Relaxed structures: I-43d Cu15Si4(110) on Pm-3m CuAu3(110)

2 cells of Cu15Si4(110) on 6 of CuAu3(110), with [001] along [1-12]; the film is strained by +2.1% and +2.1% in the plane and −1.5% along its normal. The learned potential PET-MAD placed the film on the substrate, for up to three pairs of terminations. DFT then relaxed up to 6 Å on each side of the interface, with the rest of the substrate held and the rest of the film rigid, and the same atoms of each slab alone.

The interface (90 Au, 150 Cu and 32 Si atoms), relaxed in r2SCAN+rVV10:
272
Lattice="7.9975 5.6551 0 -7.9975 11.3102 0 0 0 40.32" pbc="T T F"
Au -1.998 4.301 7.066
Au 2.001 4.301 7.066
Au 6 4.301 7.066
Au -1.998 7.015 7.063
Au 2 7.015 7.063
Au 5.999 7.015 7.063
Au -5.997 9.956 7.066
Au -1.998 9.956 7.066
Au 2.001 9.956 7.066
Au -5.997 12.67 7.063
Au -1.998 12.67 7.063
Au 2 12.67 7.063
Cu 0 0.005 8.339
Cu -3.999 5.66 8.339
Cu 0 5.66 8.339
Cu 3.999 5.66 8.339
Cu -3.999 11.315 8.339
Cu 0 11.315 8.339
Au 0 2.829 8.372
Au 3.999 2.829 8.372
Au -3.998 8.484 8.372
Au 0.001 8.484 8.372
Au 3.999 8.484 8.372
Au 0 14.139 8.372
Au 1.999 1.426 9.869
Au -2 4.231 9.87
Au 1.999 4.231 9.87
Au -2 7.081 9.869
Au 1.999 7.081 9.869
Au 5.998 7.081 9.869
Au -5.999 9.886 9.87
Au -2 9.886 9.87
Au 1.999 9.886 9.87
Au -2 12.736 9.869
Au 1.999 12.736 9.869
Au -2 15.541 9.87
Au 0 0.001 11.25
Cu -0.001 2.83 11.256
Cu 3.998 2.83 11.256
Au -3.998 5.656 11.25
Au 0 5.656 11.25
Au 3.999 5.656 11.25
Cu -4 8.485 11.256
Cu -0.001 8.485 11.256
Cu 3.998 8.485 11.256
Au -3.998 11.312 11.25
Au 0 11.312 11.25
Cu -0.001 14.14 11.256
Au 1.999 1.414 12.678
Au -1.999 4.241 12.678
Au 1.999 4.241 12.678
Au 5.998 4.241 12.678
Au -1.999 7.069 12.678
Au 1.999 7.069 12.678
Au 5.998 7.069 12.678
Au -5.998 9.896 12.678
Au -1.999 9.896 12.678
Au 1.999 9.896 12.678
Au -1.999 12.724 12.678
Au 1.999 12.724 12.678
Cu 0 0 14.091
Au 0 2.828 14.091
Au 3.999 2.828 14.091
Cu -3.999 5.655 14.091
Cu 0 5.655 14.091
Cu 3.999 5.655 14.091
Au -3.999 8.483 14.091
Au 0 8.483 14.091
Au 3.999 8.483 14.091
Cu -3.999 11.31 14.091
Cu 0 11.31 14.091
Au 0 14.138 14.091
Au -2.012 4.272 15.448
Au -2.004 12.733 15.439
Au 1.972 1.415 15.518
Au 1.967 4.234 15.506
Au 1.955 7.087 15.511
Au 6.053 7.076 15.47
Au -5.952 9.87 15.547
Au -2.004 9.902 15.457
Au 1.977 9.883 15.511
Au 2.052 12.739 15.542
Au -1.952 15.531 15.512
Au -2.054 7.091 15.596
Au 4.004 5.664 16.704
Au 0.008 11.401 16.812
Cu 0.045 2.845 16.884
Cu 3.959 2.881 16.911
Au -0.037 5.684 16.889
Cu -0.118 8.431 16.938
Au -7.911 11.218 16.93
Au 3.931 11.218 16.931
Au -4.005 11.376 16.852
Cu 0.105 14.147 16.905
Cu -3.965 8.43 16.977
Cu 3.95 8.445 16.964
Au -2.064 4.193 18.2
Au 6.123 7.046 18.229
Au -2.025 9.946 18.195
Au -2.065 12.865 18.197
Au 2.029 4.247 18.389
Au 5.996 4.265 18.387
Au 1.948 7.133 18.364
Au 1.744 9.848 18.366
Au -5.934 12.761 18.399
Au -5.654 9.853 18.509
Au 2.211 12.682 18.532
Au -2.388 6.979 18.685
Cu 3.941 5.757 19.196
Cu 0.014 5.698 19.494
Cu -0.187 11.483 19.453
Au -0.05 2.918 19.646
Cu -7.802 11.289 19.641
Au 0.119 14.203 19.577
Cu -3.904 11.692 19.696
Au -0.326 8.47 19.767
Cu 3.598 10.775 19.812
Au 4.335 8.22 19.988
Au 4.034 3.21 20.157
Au -3.335 9.216 20.424
Cu 5.876 5.792 20.542
Cu -1.899 4.578 20.706
Cu -1.949 12.808 20.74
Cu 1.966 7.86 20.889
Cu -5.559 8.07 20.927
Cu 1.619 1.595 21.008
Cu 1.194 10.222 20.96
Cu -5.671 10.601 21.016
Cu -3.306 6.707 21.145
Cu 2.972 5.461 21.288
Cu 0.578 4.465 21.643
Cu -0.871 6.566 21.583
Cu -1.369 10.559 21.565
Cu -1.279 14.985 21.596
Cu -1.565 2.242 21.683
Cu 0.387 12.668 21.657
Si 4.222 9.781 22.019
Si -3.923 12.587 21.995
Cu 7.849 5.837 22.237
Cu 2.636 11.584 22.216
Cu 2.622 3.265 22.357
Cu -0.047 8.651 22.512
Si 1.143 14.972 22.517
Si 1.353 6.548 22.649
Cu 3.989 7.399 22.616
Si 5.402 5.388 22.725
Si -2.421 8.239 22.659
Cu -3.874 10.275 22.788
Si 0.368 2.43 23.126
Cu -1.392 4.225 23.175
Cu 2.247 9.081 23.24
Si 0.389 10.906 23.227
Cu -1.507 12.571 23.209
Cu -5.857 11.781 23.254
Cu -3.143 14.457 23.419
Cu -3.154 5.98 23.51
Cu -4.792 8.032 23.48
Cu 3.235 5.266 23.732
Cu -0.695 15.348 23.947
Cu -0.681 6.797 23.993
Cu 6.128 7.204 24.05
Cu -1.795 10.019 24.069
Cu 0.876 4.704 24.211
Cu 0.818 13.206 24.17
Cu 4.511 9.31 24.372
Cu -3.592 12.216 24.402
Cu 2.28 2.623 24.612
Cu 2.337 11.218 24.593
Cu -6.323 9.802 24.845
Cu 1.671 7.043 24.913
Cu 0.334 0.711 24.961
Cu 0.412 9.241 25.04
Cu 5.309 4.908 25.104
Cu -2.735 7.792 25.067
Cu -0.518 3.056 25.421
Si -1.658 5.215 25.387
Si -1.657 13.72 25.37
Cu -3.91 9.911 25.498
Cu -0.518 11.563 25.452
Cu 4.104 7.058 25.558
Si -5.266 7.707 25.879
Si 2.684 9.098 25.892
Si -5.388 11.881 25.888
Si 2.715 4.845 25.963
Cu -3.876 5.624 26.227
Cu -3.876 14.107 26.227
Cu -0.597 7.343 26.408
Cu -0.597 15.825 26.408
Si 6.356 6.713 26.493
Si -1.641 9.541 26.493
Cu 0.41 5.061 26.736
Cu 5.212 9.097 26.744
Cu -2.786 11.924 26.744
Cu 0.41 13.543 26.736
Cu 1.707 2.801 26.918
Cu 1.707 11.283 26.918
Cu 2.303 7.054 27.263
Cu -5.695 9.881 27.263
Cu 4.592 5.053 27.417
Cu -3.405 7.881 27.417
Cu 0.721 0.615 27.573
Cu 0.721 9.097 27.573
Cu -1.806 5.62 27.727
Cu -1.806 14.102 27.727
Cu -0.676 2.789 27.883
Cu -0.676 11.272 27.883
Cu 3.113 9.301 28.227
Cu -4.885 12.128 28.227
Cu 4.805 7.322 28.348
Cu -3.193 10.149 28.348
Cu 2.23 4.864 28.387
Cu 2.23 13.347 28.387
Si 0.36 6.747 28.605
Si 0.36 15.229 28.605
Cu 6.627 5.583 28.652
Cu -1.371 8.411 28.652
Cu 3.902 3.082 28.904
Cu -4.096 5.909 28.904
Si 1.389 2.476 29.244
Si 1.389 10.958 29.244
Si -2.591 3.913 29.262
Si -2.591 12.396 29.262
Cu -0.081 4.537 29.471
Cu -0.081 13.019 29.471
Cu 2.596 7.117 29.744
Cu -5.401 9.944 29.744
Si 4.284 5.318 29.796
Si -3.713 8.146 29.796
Cu -1.857 6.196 30.123
Cu 0.78 8.799 30.116
Cu -7.217 11.627 30.116
Cu -1.857 14.678 30.123
Cu -0.857 2.32 30.284
Cu -0.857 10.802 30.284
Cu 3.227 9.847 30.598
Cu -4.77 12.674 30.598
Cu 2.197 4.148 30.707
Cu 2.197 12.631 30.707
Cu 4.737 7.732 30.757
Cu -3.26 10.56 30.757
Cu 0.535 6.452 30.936
Cu 0.535 14.935 30.936
Cu 6.271 5.691 31.015
Cu -1.726 8.519 31.015
Cu -2.429 4.25 31.81
Cu -2.429 12.733 31.81
Cu 1.095 2.047 31.947
Cu 4.424 3.754 31.902
Cu -3.574 6.582 31.902
Cu 1.095 10.53 31.947
Cu 3.337 5.988 32.007
Cu -4.661 8.815 32.007
Si 2.27 8.165 32.118
Si -5.728 10.993 32.118
Cu -0.011 4.213 32.224
Cu -0.011 12.695 32.224
Si -1.3 2.026 32.604
Si -1.282 6.332 32.568
Si -1.3 10.508 32.604
Si -1.283 14.815 32.568
Cu 0.014 8.374 32.733
Cu 0.014 16.856 32.733
Cu 3.306 10.29 32.986
Cu -4.692 13.117 32.986
Si 2.295 4.007 33.089
Cu 4.417 7.992 33.132
Cu -3.581 10.819 33.132
Si 2.295 12.489 33.089
Cu 1.178 6.146 33.213
Cu 1.178 14.629 33.213
Cu 5.54 5.648 33.261
Cu -2.458 8.476 33.261

The strained slab of I-43d Cu15Si4(110) alone (120 Cu and 32 Si atoms), relaxed in r2SCAN+rVV10:
152
Lattice="7.9975 5.6551 0 -7.9975 11.3102 0 0 0 25.6" pbc="T T F"
Cu -1.438 4.254 6.562
Cu -1.438 12.735 6.564
Cu 0.437 2.3 6.725
Cu 0.435 10.783 6.725
Cu -3.114 6.133 6.963
Cu 2.199 8.825 7.003
Cu -5.798 11.654 7
Cu -3.116 14.615 6.955
Cu 3.223 5.184 7.16
Cu -4.774 8.011 7.162
Cu -0.75 6.491 7.334
Cu -0.752 14.971 7.337
Cu 0.86 4.557 7.567
Cu 6.112 7.732 7.585
Cu -1.888 10.553 7.577
Cu 0.86 13.04 7.568
Si 4.426 9.538 7.667
Si -3.571 12.365 7.665
Cu 2.626 2.753 7.814
Cu 2.624 11.235 7.814
Cu -0.094 0.291 8.109
Si 1.486 6.78 8.147
Cu -0.093 8.773 8.113
Si -6.513 9.607 8.148
Si 5.47 5.299 8.161
Si -2.527 8.129 8.165
Cu 3.863 7.288 8.462
Cu -4.136 10.118 8.462
Cu -1.327 4.299 8.943
Cu -1.33 12.766 8.947
Si 0.345 2.492 9.019
Si 0.346 10.973 9.018
Cu 2.286 9.101 9.322
Cu -5.719 11.924 9.319
Cu -3.282 5.841 9.367
Cu -3.271 14.327 9.36
Cu 3.214 5.094 9.495
Cu -4.785 7.926 9.497
Cu -0.616 6.947 9.703
Cu -0.621 15.435 9.703
Cu 6.165 6.977 9.853
Cu -1.835 9.816 9.853
Cu 0.78 4.825 10.062
Cu 4.666 9.153 10.109
Cu -3.342 11.989 10.111
Cu 0.775 13.313 10.06
Cu 2.306 2.841 10.329
Cu 2.301 11.329 10.332
Cu 1.743 7.029 10.581
Cu -6.259 9.858 10.585
Cu 0.395 0.781 10.845
Cu 5.302 4.852 10.819
Cu -2.691 7.683 10.813
Cu 0.394 9.258 10.841
Si -1.633 5.301 11.136
Si -1.633 13.782 11.135
Cu -0.621 3.076 11.186
Cu -0.614 11.558 11.189
Cu 4.121 7.003 11.358
Cu -3.878 9.831 11.357
Si 2.702 4.883 11.746
Si -5.296 7.711 11.747
Si 2.744 9.107 11.673
Si -5.255 11.935 11.673
Cu -3.874 5.616 11.999
Cu -3.874 14.098 11.999
Cu -0.595 7.334 12.181
Cu -0.595 15.817 12.181
Si 6.358 6.705 12.266
Si -1.639 9.533 12.266
Cu 0.413 5.052 12.509
Cu 5.214 9.088 12.517
Cu -2.784 11.916 12.517
Cu 0.413 13.535 12.509
Cu 1.709 2.792 12.691
Cu 1.709 11.275 12.691
Cu 2.305 7.045 13.035
Cu -5.693 9.873 13.035
Cu 4.594 5.045 13.19
Cu -3.403 7.873 13.19
Cu 0.724 0.606 13.345
Cu 0.723 9.089 13.345
Cu -1.804 5.611 13.5
Cu -1.804 14.094 13.5
Cu -0.674 2.78 13.656
Cu -0.674 11.263 13.656
Cu 3.115 9.292 14
Cu -4.882 12.12 14
Cu 4.807 7.313 14.121
Cu -3.19 10.141 14.121
Cu 2.232 4.855 14.16
Cu 2.232 13.338 14.16
Cu 6.629 5.575 14.425
Si 0.362 6.738 14.378
Cu -1.369 8.402 14.425
Si 0.362 15.221 14.378
Cu 3.904 3.073 14.677
Cu -4.094 5.901 14.677
Si 1.391 2.467 15.017
Si -2.588 3.905 15.035
Si 1.391 10.95 15.017
Si -2.589 12.388 15.035
Cu -0.079 4.528 15.243
Cu -0.079 13.011 15.243
Cu 2.599 7.108 15.517
Cu -5.399 9.936 15.517
Si 4.286 5.31 15.569
Si -3.711 8.137 15.569
Cu -1.855 6.187 15.896
Cu 0.782 8.791 15.889
Cu -7.215 11.618 15.889
Cu -1.855 14.67 15.896
Cu -0.855 2.311 16.057
Cu -0.855 10.794 16.057
Cu 3.23 9.838 16.37
Cu -4.768 12.666 16.37
Cu 2.2 4.14 16.48
Cu 4.739 7.724 16.53
Cu -3.258 10.551 16.53
Cu 2.2 12.623 16.48
Cu 0.537 6.443 16.709
Cu 0.537 14.926 16.709
Cu 6.274 5.683 16.788
Cu -1.724 8.51 16.788
Cu -2.426 4.242 17.582
Cu -2.426 12.724 17.582
Cu 1.097 2.039 17.72
Cu 4.426 3.745 17.674
Cu -3.572 6.573 17.674
Cu 1.097 10.522 17.72
Cu 3.339 5.979 17.78
Cu -4.658 8.807 17.78
Si 2.272 8.157 17.89
Si -5.726 10.984 17.89
Cu -0.009 4.204 17.997
Cu -0.009 12.687 17.997
Si -1.28 6.324 18.34
Si -1.28 14.806 18.34
Si -1.298 2.017 18.377
Si -1.298 10.5 18.377
Cu 0.016 8.365 18.506
Cu 0.016 16.848 18.506
Cu 3.308 10.281 18.758
Cu -4.689 13.109 18.758
Si 2.297 3.998 18.861
Cu 4.419 7.983 18.905
Cu -3.579 10.811 18.905
Si 2.297 12.481 18.861
Cu 5.542 5.64 19.034
Cu 1.18 6.138 18.985
Cu -2.455 8.467 19.034
Cu 1.18 14.62 18.985

The interface (90 Au, 150 Cu and 32 Si atoms), relaxed in r2SCAN+rVV10:
272
Lattice="7.9975 5.6551 0 -7.9975 11.3102 0 0 0 40.32" pbc="T T F"
Au 0.001 -0.001 7.058
Au -3.998 5.654 7.058
Au 0.001 5.654 7.058
Au 4 5.654 7.058
Au -3.998 11.309 7.058
Au 0.001 11.309 7.058
Cu 0.001 2.828 7.205
Cu 4 2.828 7.205
Cu -3.998 8.483 7.205
Cu 0.001 8.483 7.205
Cu 4 8.483 7.205
Cu 0.001 14.139 7.205
Au 2 1.435 8.232
Au -1.999 4.219 8.234
Au 2 4.219 8.234
Au -1.999 7.091 8.232
Au 2 7.091 8.232
Au 5.998 7.091 8.232
Au -5.997 9.874 8.234
Au -1.999 9.874 8.234
Au 2 9.874 8.234
Au -1.999 12.746 8.232
Au 2 12.746 8.232
Au -1.999 15.529 8.234
Au 0 2.828 9.815
Au 3.999 2.828 9.815
Cu -0.005 5.656 9.777
Cu 3.994 5.656 9.777
Cu 7.992 5.656 9.777
Au -3.999 8.483 9.815
Au 0 8.483 9.815
Au 3.999 8.483 9.815
Cu -4.004 11.311 9.777
Cu -0.005 11.311 9.777
Cu 3.994 11.311 9.777
Au 0 14.138 9.815
Au -2 4.251 11.154
Au 1.999 4.251 11.154
Au 5.998 4.251 11.154
Au -2 7.057 11.153
Au 1.999 7.057 11.153
Au 5.997 7.057 11.153
Au -5.999 9.906 11.154
Au -2 9.906 11.154
Au 1.999 9.906 11.154
Au -5.999 12.712 11.153
Au -2 12.712 11.153
Au 1.999 12.712 11.153
Au 0 0 12.576
Cu 0 2.828 12.576
Cu 3.999 2.828 12.576
Au -3.999 5.655 12.576
Au 0 5.655 12.576
Au 3.999 5.655 12.576
Cu -3.999 8.483 12.576
Cu 0 8.483 12.576
Cu 3.999 8.483 12.576
Au -3.999 11.31 12.576
Au 0 11.31 12.576
Cu 0 14.138 12.576
Au 1.999 1.414 13.99
Au -1.999 4.241 13.99
Au 1.999 4.241 13.99
Au 5.998 4.241 13.99
Au -1.999 7.069 13.99
Au 1.999 7.069 13.99
Au 5.998 7.069 13.99
Au -5.998 9.896 13.99
Au -1.999 9.896 13.99
Au 1.999 9.896 13.99
Au -1.999 12.724 13.99
Au 1.999 12.724 13.99
Au -4.002 8.456 15.338
Cu -3.971 11.303 15.326
Au -0.008 14.16 15.342
Cu -0.012 5.62 15.428
Cu 4.008 5.596 15.37
Cu 7.939 5.704 15.433
Au 0.038 8.487 15.364
Au 3.98 8.5 15.358
Cu 0.068 11.272 15.42
Cu 3.938 11.361 15.446
Au -3.96 14.105 15.396
Au -0.045 2.834 15.466
Au 2.034 7 16.715
Au -6.07 9.974 16.678
Au 1.993 1.485 16.823
Au -2.152 4.304 16.796
Au 2.07 4.256 16.773
Au 5.847 6.947 16.816
Au -1.908 7.07 16.823
Au -1.89 9.869 16.801
Au -1.83 12.667 16.785
Au 2.067 9.912 16.935
Au 1.829 12.723 16.876
Au -1.964 15.509 16.872
Cu -3.949 8.652 17.898
Au -3.947 11.319 17.983
Cu 4.019 8.343 18.1
Cu 0.142 8.411 18.095
Cu -4.012 14.072 18.153
Cu -0.014 14.104 18.172
Au 0.099 0.243 18.29
Cu -0.663 2.756 18.31
Au 0.031 5.402 18.267
Au -4.057 6.069 18.303
Au 4.019 5.391 18.465
Au -0.065 10.965 18.549
Au 1.581 3.228 19.32
Au 2.031 7.138 19.39
Au -5.958 9.742 19.352
Au -2.117 12.856 19.54
Au -2.446 4.233 19.616
Au -1.553 7.194 19.639
Au -1.544 15.607 19.704
Au 2.52 9.796 19.824
Au 1.568 12.702 19.822
Au 5.664 7.082 19.945
Au -2.367 9.977 19.931
Cu -4.159 8.128 20.201
Au -5.209 12.238 20.228
Cu 4.253 3.156 20.709
Cu 2.676 5.054 20.72
Cu 0.102 0.89 20.906
Cu 0.049 9.276 20.859
Cu -0.576 3.229 21.029
Cu -3.745 5.972 20.975
Cu -0.61 11.635 21.188
Cu 0.549 6.987 21.391
Cu 0.541 15.521 21.355
Cu 3.491 7.17 21.585
Cu -4.529 10.035 21.621
Cu 5.195 5.168 21.815
Cu -1.409 5.628 21.757
Cu 2.12 2.836 21.859
Cu -2.436 7.96 21.92
Cu 2.063 11.244 21.914
Cu -1.435 14.185 21.869
Cu 4.345 9.455 22.14
Si 0.779 13.281 22.117
Si 0.761 4.751 22.157
Cu -3.396 12.307 22.199
Si 5.873 7.364 22.494
Si 1.9 8.787 22.476
Si -2.106 10.208 22.547
Si -6.129 11.644 22.559
Cu -4.825 7.682 22.847
Cu 0.26 2.082 23.193
Cu 3.066 4.803 23.154
Si -3.296 14.462 23.232
Cu 7.476 5.427 23.258
Si -3.227 5.947 23.284
Cu 0.277 10.493 23.269
Cu -1.375 3.875 23.399
Cu -0.437 8.226 23.373
Cu -6.496 9.392 23.516
Cu -1.197 12.397 23.492
Cu 1.451 6.56 23.58
Cu 3.842 7.766 23.924
Cu -4.148 10.614 23.933
Cu 2.687 2.011 24.088
Cu 2.725 10.451 24.082
Cu 5.2 5.468 24.265
Cu -2.801 8.289 24.285
Cu 1.042 4.222 24.421
Cu 1.252 12.674 24.359
Cu -1.158 6.138 24.469
Cu -1.217 14.686 24.487
Cu 6.21 7.611 24.904
Cu -1.793 10.452 24.929
Cu 1.645 8.425 25.037
Cu -6.348 11.226 25.041
Cu 4.916 9.956 25.104
Cu -3.069 12.779 25.063
Si -5.082 8.805 25.341
Cu 3.88 3.734 25.442
Si 2.915 5.976 25.362
Cu -4.162 6.574 25.416
Cu 0.632 2.064 25.689
Cu 0.644 10.572 25.702
Si 7.22 5.515 25.837
Si -0.809 4.099 25.898
Si -0.773 8.337 25.861
Si -0.75 12.623 25.88
Cu 0.633 6.294 26.23
Cu 0.633 14.777 26.23
Cu 3.913 8.012 26.411
Cu -4.084 10.84 26.411
Si 2.868 10.211 26.497
Si -5.129 13.038 26.497
Cu 1.724 4.111 26.747
Cu 4.92 5.731 26.739
Cu -3.077 8.558 26.739
Cu 1.724 12.594 26.747
Cu -1.781 6.298 26.921
Cu -1.781 14.781 26.921
Cu -1.185 2.068 27.266
Cu -1.185 10.551 27.266
Cu 1.105 8.551 27.42
Cu -6.893 11.378 27.42
Cu -2.766 4.112 27.576
Cu -2.766 12.595 27.576
Cu 2.704 6.289 27.731
Cu -5.294 9.117 27.731
Cu 3.833 3.459 27.886
Cu -4.164 6.286 27.886
Cu -0.375 4.315 28.23
Cu -0.375 12.798 28.23
Cu 1.317 2.336 28.351
Cu 6.74 5.534 28.39
Cu -1.257 8.361 28.39
Cu 1.317 10.819 28.351
Si 4.87 7.416 28.608
Si -3.128 10.244 28.608
Cu 3.139 9.081 28.655
Cu -4.858 11.908 28.655
Cu 0.414 6.579 28.907
Cu 0.414 15.061 28.907
Si -2.099 5.973 29.248
Si -2.099 14.456 29.248
Si 1.919 4.583 29.265
Si 1.919 13.066 29.265
Cu 4.428 5.206 29.474
Cu -3.569 8.034 29.474
Cu -0.891 2.131 29.747
Cu -0.891 10.614 29.747
Si 0.796 8.816 29.799
Si -7.201 11.643 29.799
Cu 2.653 6.865 30.126
Cu 5.29 9.469 30.119
Cu -5.345 9.693 30.126
Cu -2.707 12.296 30.119
Cu 3.653 2.989 30.287
Cu 3.653 11.472 30.287
Cu -0.26 4.861 30.601
Cu -0.26 13.344 30.601
Cu 6.707 4.818 30.71
Cu -1.29 7.646 30.71
Cu 1.249 2.747 30.761
Cu 1.249 11.229 30.761
Cu 5.045 7.122 30.939
Cu -2.953 9.949 30.939
Cu 2.784 9.188 31.018
Cu -5.214 12.016 31.018
Cu 2.081 4.92 31.813
Cu 2.081 13.402 31.813
Cu 0.936 7.251 31.905
Cu -7.062 10.079 31.905
Cu -0.151 1.002 32.01
Cu -2.393 5.545 31.95
Cu -0.151 9.485 32.01
Cu -2.393 14.027 31.95
Si -1.218 3.18 32.121
Si -1.218 11.662 32.121
Cu 4.499 4.882 32.228
Cu -3.499 7.71 32.228
Si 3.21 2.695 32.608
Si 3.227 7.002 32.571
Si -4.77 9.829 32.571
Si 3.21 11.178 32.608
Cu 4.524 9.043 32.736
Cu -3.474 11.871 32.736
Cu -0.182 5.304 32.989
Cu -0.182 13.787 32.989
Cu 0.929 3.006 33.136
Si -1.193 7.504 33.092
Cu 0.929 11.489 33.136
Si -1.193 15.987 33.092
Cu 5.688 6.816 33.216
Cu -2.31 9.643 33.216
Cu 2.052 9.146 33.264
Cu -5.945 11.973 33.264
